Relaxed surfaces of Fe (Im-3m)

Miller indices refer to the conventional cell with roughly a = 2.9 Å. A slab's termination, or an adsorbate's site, needn't be the most stable one. Unless it was free, the lattice is the bulk crystal's, which may come from another functional.

A (110) slab with CO added as an adsorbate (CFe35O, net moment 86.7 μB), relaxed in RPBE with the first 21 atoms held:
37
Lattice="-4.1296 4.6721 0 -6.6074 -2.3361 0 0 0 22.2323" pbc="T T F"
Fe -7.433 0 5.793
Fe -4.956 0 5.793
Fe -2.478 0 5.793
Fe 0 0 5.793
Fe -8.259 2.336 5.793
Fe -5.781 2.336 5.793
Fe -3.304 2.336 5.793
Fe -5.781 -1.168 7.822
Fe -3.304 -1.168 7.822
Fe -9.085 1.168 7.822
Fe -6.607 1.168 7.822
Fe -4.13 1.168 7.822
Fe -1.652 1.168 7.822
Fe -4.956 3.504 7.822
Fe -7.433 0 9.866
Fe -4.956 0 9.866
Fe -2.478 0 9.866
Fe 0 0 9.866
Fe -8.259 2.336 9.866
Fe -5.781 2.336 9.866
Fe -3.304 2.336 9.866
Fe -5.787 -1.172 11.919
Fe -3.297 -1.165 11.919
Fe -9.083 1.171 11.906
Fe -6.607 1.168 11.924
Fe -4.131 1.165 11.905
Fe -1.65 1.168 11.923
Fe -4.956 3.504 11.923
Fe -4.969 -0.007 13.938
Fe -8.243 2.344 13.938
Fe -3.303 2.336 13.923
Fe -7.45 -0.003 13.967
Fe -2.494 0.022 13.964
Fe -5.762 2.339 13.967
Fe -4.111 4.649 13.965
C -3.3 2.328 15.702
O -3.298 2.323 16.874
